Relaxed structures: R-3c Al2O3(0001) on R3m MoS2(0001)

4 cells of Al2O3(0001) on 9 of MoS2(0001), with [2-1-10] along [1-210]; the film is strained by +0.4% and +0.4% in the plane and −0.1% along its normal. The learned potential PET-MAD placed the film on the substrate, for up to three pairs of terminations. DFT then relaxed up to 6 Å on each side of the interface, with the rest of the substrate held and the rest of the film rigid, and the same atoms of each slab alone.

The interface (64 Al, 36 Mo, 96 O and 72 S atoms), relaxed in r2SCAN+rVV10:
268
Lattice="9.5327 0 0 -4.7663 8.2555 0 0 0 53.76" pbc="T T F"
S 1.587 0.926 6.969
S 4.764 0.926 6.969
S 7.942 0.926 6.969
S -0.002 3.678 6.969
S 3.175 3.678 6.969
S 6.353 3.678 6.969
S -1.591 6.43 6.969
S 1.587 6.43 6.969
S 4.764 6.43 6.969
Mo -0.002 0.009 8.523
Mo 3.175 0.009 8.523
Mo 6.353 0.009 8.523
Mo -1.591 2.76 8.523
Mo 1.586 2.76 8.523
Mo 4.764 2.76 8.523
Mo -3.18 5.512 8.523
Mo -0.002 5.512 8.523
Mo 3.175 5.512 8.523
S 1.587 0.927 10.077
S 4.764 0.927 10.077
S 7.942 0.927 10.077
S -0.002 3.679 10.077
S 3.176 3.679 10.077
S 6.353 3.679 10.077
S -1.591 6.431 10.077
S 1.587 6.431 10.077
S 4.764 6.431 10.077
S 0 0 13.112
S 3.178 0 13.112
S 6.355 0 13.112
S -1.589 2.752 13.112
S 1.589 2.752 13.112
S 4.766 2.752 13.112
S -3.178 5.504 13.112
S 0 5.504 13.112
S 3.178 5.504 13.112
Mo 0 1.835 14.666
Mo 3.178 1.835 14.666
Mo 6.355 1.835 14.666
Mo -1.589 4.586 14.666
Mo 1.589 4.586 14.666
Mo 4.766 4.586 14.666
Mo -3.178 7.338 14.666
Mo 0 7.338 14.666
Mo 3.178 7.338 14.666
S 0 0 16.221
S 3.178 0 16.221
S 6.355 0 16.221
S -1.589 2.752 16.221
S 1.589 2.752 16.221
S 4.766 2.752 16.221
S -3.178 5.504 16.221
S 0 5.504 16.221
S 3.178 5.504 16.221
S 0 1.835 19.314
S 3.178 1.835 19.314
S 6.355 1.835 19.314
S -1.589 4.586 19.314
S 1.589 4.586 19.314
S 4.766 4.586 19.314
S -3.178 7.338 19.314
S 0 7.338 19.314
S 3.178 7.338 19.314
Mo 1.589 0.917 20.869
Mo 4.766 0.917 20.869
Mo 7.944 0.917 20.869
Mo 0 3.669 20.869
Mo 3.178 3.669 20.869
Mo 6.355 3.669 20.869
Mo -1.589 6.421 20.869
Mo 1.589 6.421 20.869
Mo 4.766 6.421 20.869
S 0 1.835 22.424
S 3.178 1.835 22.424
S 6.355 1.835 22.424
S -1.589 4.586 22.424
S 1.589 4.586 22.424
S 4.766 4.586 22.424
S -3.178 7.338 22.424
S 0 7.338 22.424
S 3.178 7.338 22.424
S 1.599 0.921 25.472
S 4.782 0.924 25.473
S 7.956 0.94 25.497
S 0 3.683 25.525
S 3.189 3.679 25.473
S 6.38 3.683 25.527
S -1.577 6.414 25.524
S 1.589 6.421 25.496
S 4.791 6.42 25.497
Mo 0.011 0.006 27.037
Mo 3.191 0.021 27.03
Mo 6.369 0.006 27.037
Mo 1.613 2.75 27.03
Mo 4.765 2.752 27.031
Mo 3.19 5.512 27.038
Mo -1.575 2.745 27.087
Mo -3.176 5.518 27.086
Mo 0.024 5.518 27.084
S 1.601 0.918 28.585
S 4.785 0.927 28.584
S 7.953 0.9 28.61
S 6.327 3.649 28.623
S 0.059 3.658 28.622
S 3.183 3.679 28.585
S 1.622 6.437 28.609
S 4.761 6.442 28.609
S -1.579 6.476 28.622
Al 0.806 3.273 31.196
Al 5.644 3.258 31.186
Al -1.556 7.332 31.201
O 4.057 0.523 31.511
O 8.872 0.561 31.538
O 1.638 1.818 31.509
O 6.399 1.773 31.52
O -0.856 3.293 31.544
O 3.969 3.267 31.509
O 1.714 4.672 31.519
O 6.491 4.689 31.541
O -0.739 5.883 31.541
O 4.027 5.885 31.539
O -3.222 7.419 31.52
O 1.529 7.418 31.538
Al 3.221 7.374 31.753
Al 3.222 1.87 32.387
Al 7.983 1.88 32.395
Al 0.83 5.99 32.395
Al 5.613 5.993 32.396
Al 0.851 0.526 32.648
Al 5.569 0.489 32.647
Al 3.242 4.593 32.647
Al -1.546 4.621 32.689
O 7.259 0.543 33.622
O 2.349 6.029 33.622
O 4.82 7.292 33.623
O 2.466 0.597 33.667
O -0.074 1.874 33.678
O 4.699 1.852 33.667
O 7.249 3.138 33.679
O 2.496 3.159 33.666
O 0.108 4.723 33.678
O 4.871 4.72 33.679
O -2.461 6.003 33.678
O 0.098 7.271 33.679
Al 0.847 3.244 34.524
Al 5.598 3.239 34.523
Al -1.548 7.382 34.524
Al 3.221 7.373 34.583
Al 3.221 1.87 34.991
Al 7.996 1.883 34.997
Al 0.822 5.998 34.996
Al 5.611 5.983 34.997
O 3.953 0.382 35.841
O 8.719 0.382 35.841
O 1.567 1.981 35.84
O 6.333 1.981 35.84
O -0.622 3.247 35.841
O 4.144 3.247 35.841
O 1.569 4.51 35.841
O 6.336 4.51 35.841
O -0.817 6.109 35.84
O 3.95 6.109 35.84
O -3.005 7.374 35.841
O 1.761 7.374 35.841
Al 0.838 0.494 36.677
Al 5.604 0.494 36.677
Al -1.545 4.622 36.677
Al 3.221 4.622 36.677
Al 0.838 3.246 37.162
Al 5.605 3.246 37.162
Al -1.545 7.373 37.162
Al 3.221 7.373 37.162
O 2.298 0.493 37.997
O 7.064 0.493 37.997
O 0.109 1.759 37.998
O 4.875 1.759 37.998
O 2.49 3.357 37.999
O 7.256 3.357 37.999
O -0.085 4.621 37.997
O 4.681 4.621 37.997
O -2.274 5.887 37.998
O 2.492 5.887 37.998
O 0.107 7.485 37.999
O 4.873 7.485 37.999
Al 3.221 1.87 38.833
Al 7.988 1.87 38.833
Al 0.838 5.997 38.833
Al 5.604 5.997 38.833
Al 0.838 0.494 39.319
Al 5.604 0.494 39.319
Al -1.545 4.622 39.319
Al 3.221 4.622 39.319
O 3.95 0.605 40.154
O 8.716 0.605 40.154
O 1.761 1.871 40.154
O 6.527 1.871 40.154
O -0.814 3.134 40.154
O 3.953 3.134 40.154
O 1.567 4.733 40.154
O 6.333 4.733 40.154
O -0.622 5.998 40.154
O 4.144 5.998 40.154
O -3.197 7.261 40.154
O 1.569 7.261 40.154
Al 0.838 3.246 40.991
Al 5.604 3.246 40.991
Al -1.545 7.373 40.991
Al 3.221 7.373 40.991
Al 3.221 1.87 41.475
Al 7.988 1.87 41.475
Al 0.838 5.998 41.475
Al 5.605 5.998 41.475
O 2.492 0.383 42.312
O 7.259 0.383 42.312
O 0.107 1.981 42.312
O 4.873 1.981 42.312
O 2.298 3.245 42.311
O 7.064 3.245 42.311
O 0.109 4.511 42.312
O 4.875 4.511 42.312
O -2.276 6.109 42.312
O 2.49 6.109 42.312
O -0.085 7.372 42.311
O 4.681 7.372 42.311
Al 0.838 0.494 43.153
Al 5.604 0.494 43.153
Al -1.545 4.621 43.153
Al 3.221 4.621 43.153
Al 0.838 3.245 43.613
Al 5.605 3.245 43.613
Al -1.545 7.373 43.613
Al 3.222 7.373 43.613
O 4.122 0.492 44.485
O 8.888 0.492 44.485
O 1.578 1.778 44.486
O 6.344 1.778 44.486
O -0.801 3.339 44.486
O 3.965 3.339 44.486
O 1.739 4.62 44.485
O 6.505 4.62 44.485
O -0.805 5.906 44.486
O 3.961 5.906 44.486
O -3.185 7.466 44.486
O 1.582 7.466 44.486
Al 3.221 1.87 45.485
Al 7.987 1.87 45.485
Al 0.838 5.997 45.485
Al 5.604 5.997 45.485
Al 0.838 0.493 45.751
Al 5.604 0.493 45.751
Al -1.546 4.621 45.751
Al 3.221 4.621 45.751
O 2.415 0.595 46.626
O 7.182 0.595 46.626
O -0.039 1.809 46.629
O 4.727 1.809 46.629
O 2.518 3.204 46.627
O 7.284 3.204 46.627
O 0.032 4.722 46.626
O 4.798 4.722 46.626
O -2.423 5.937 46.629
O 2.344 5.937 46.629
O 0.135 7.332 46.627
O 4.901 7.332 46.627
Al 0.836 3.245 46.812
Al 5.603 3.245 46.812
Al -1.547 7.373 46.812
Al 3.219 7.373 46.812

The strained slab of R-3c Al2O3(0001) alone (64 Al and 96 O atoms), relaxed in r2SCAN+rVV10:
160
Lattice="9.5327 0 0 -4.7663 8.2555 0 0 0 28.8" pbc="T T F"
Al 0.844 3.252 6.703
Al 5.611 3.252 6.703
Al -1.539 7.38 6.704
Al 3.228 7.38 6.703
O 4.103 0.562 6.846
O 8.87 0.562 6.846
O 1.652 1.774 6.846
O 6.418 1.774 6.846
O -0.839 3.291 6.846
O 3.927 3.292 6.846
O 1.721 4.69 6.846
O 6.487 4.69 6.846
O -0.732 5.902 6.846
O 4.035 5.902 6.846
O -3.222 7.419 6.846
O 1.544 7.419 6.846
Al 3.228 1.876 7.719
Al 7.994 1.875 7.718
Al 0.844 6.003 7.718
Al 5.611 6.003 7.719
Al 0.845 0.5 7.985
Al 5.611 0.5 7.985
Al -1.539 4.627 7.985
Al 3.228 4.628 7.985
O 2.49 0.591 8.989
O 7.256 0.591 8.989
O -0.057 1.879 8.989
O 4.709 1.878 8.989
O 2.484 3.157 8.989
O 7.25 3.157 8.989
O 0.106 4.719 8.989
O 4.872 4.718 8.99
O -2.44 6.006 8.989
O 2.326 6.007 8.989
O 0.101 7.285 8.989
O 4.867 7.285 8.989
Al 0.844 3.251 9.866
Al 5.611 3.251 9.866
Al -1.539 7.379 9.866
Al 3.228 7.379 9.866
Al 3.228 1.875 10.32
Al 7.994 1.875 10.32
Al 0.845 6.003 10.32
Al 5.611 6.003 10.319
O 3.959 0.388 11.165
O 8.726 0.388 11.165
O 1.573 1.986 11.165
O 6.339 1.986 11.165
O -0.616 3.252 11.165
O 4.151 3.252 11.165
O 1.576 4.515 11.165
O 6.342 4.515 11.165
O -0.81 6.114 11.165
O 3.956 6.114 11.165
O -2.999 7.38 11.165
O 1.768 7.38 11.165
Al 0.845 0.5 12.002
Al 5.611 0.5 12.002
Al -1.538 4.627 12.002
Al 3.228 4.627 12.002
Al 0.845 3.252 12.486
Al 5.611 3.252 12.486
Al -1.538 7.379 12.486
Al 3.228 7.379 12.486
O 2.305 0.499 13.322
O 7.071 0.499 13.322
O 0.116 1.765 13.323
O 4.882 1.765 13.323
O 2.497 3.363 13.323
O 7.263 3.363 13.323
O -0.079 4.627 13.322
O 4.688 4.627 13.322
O -2.268 5.893 13.323
O 2.499 5.893 13.323
O 0.113 7.491 13.323
O 4.88 7.491 13.323
Al 3.228 1.875 14.158
Al 7.994 1.875 14.158
Al 0.845 6.003 14.158
Al 5.611 6.003 14.158
Al 0.844 0.5 14.644
Al 5.611 0.5 14.644
Al -1.539 4.627 14.644
Al 3.228 4.627 14.644
O 3.956 0.611 15.479
O 8.723 0.611 15.479
O 1.768 1.876 15.479
O 6.534 1.876 15.479
O -0.807 3.139 15.479
O 3.959 3.139 15.479
O 1.573 4.738 15.479
O 6.34 4.738 15.479
O -0.616 6.004 15.479
O 4.151 6.004 15.479
O -3.19 7.267 15.479
O 1.576 7.267 15.479
Al 0.845 3.251 16.315
Al 5.611 3.251 16.315
Al -1.538 7.379 16.315
Al 3.228 7.379 16.315
Al 3.228 1.876 16.8
Al 7.994 1.876 16.8
Al 0.845 6.003 16.8
Al 5.611 6.003 16.8
O 2.499 0.389 17.636
O 7.265 0.389 17.636
O 0.113 1.987 17.637
O 4.88 1.987 17.637
O 2.305 3.251 17.636
O 7.071 3.251 17.636
O 0.116 4.517 17.636
O 4.882 4.517 17.636
O -2.27 6.115 17.637
O 2.496 6.115 17.637
O -0.079 7.378 17.636
O 4.688 7.378 17.636
Al 0.845 0.499 18.478
Al 5.611 0.499 18.478
Al -1.538 4.627 18.478
Al 3.228 4.627 18.478
Al 0.845 3.251 18.938
Al 5.611 3.251 18.938
Al -1.538 7.379 18.938
Al 3.228 7.379 18.938
O 4.129 0.498 19.809
O 8.895 0.498 19.809
O 1.585 1.784 19.81
O 6.351 1.784 19.81
O -0.795 3.345 19.811
O 3.971 3.345 19.811
O 1.746 4.626 19.809
O 6.512 4.626 19.809
O -0.799 5.911 19.81
O 3.968 5.911 19.81
O -3.178 7.472 19.811
O 1.588 7.472 19.811
Al 3.227 1.875 20.81
Al 7.994 1.875 20.81
Al 0.844 6.003 20.81
Al 5.611 6.003 20.81
Al 0.844 0.499 21.076
Al 5.61 0.499 21.076
Al -1.539 4.627 21.076
Al 3.227 4.627 21.076
O 2.422 0.6 21.95
O 7.188 0.6 21.95
O -0.033 1.815 21.953
O 4.734 1.815 21.953
O 2.524 3.21 21.952
O 7.291 3.21 21.952
O 0.039 4.728 21.95
O 4.805 4.728 21.95
O -2.416 5.943 21.953
O 2.35 5.943 21.953
O 0.141 7.338 21.952
O 4.908 7.338 21.952
Al 0.843 3.251 22.137
Al 5.609 3.251 22.137
Al -1.54 7.379 22.137
Al 3.226 7.379 22.137
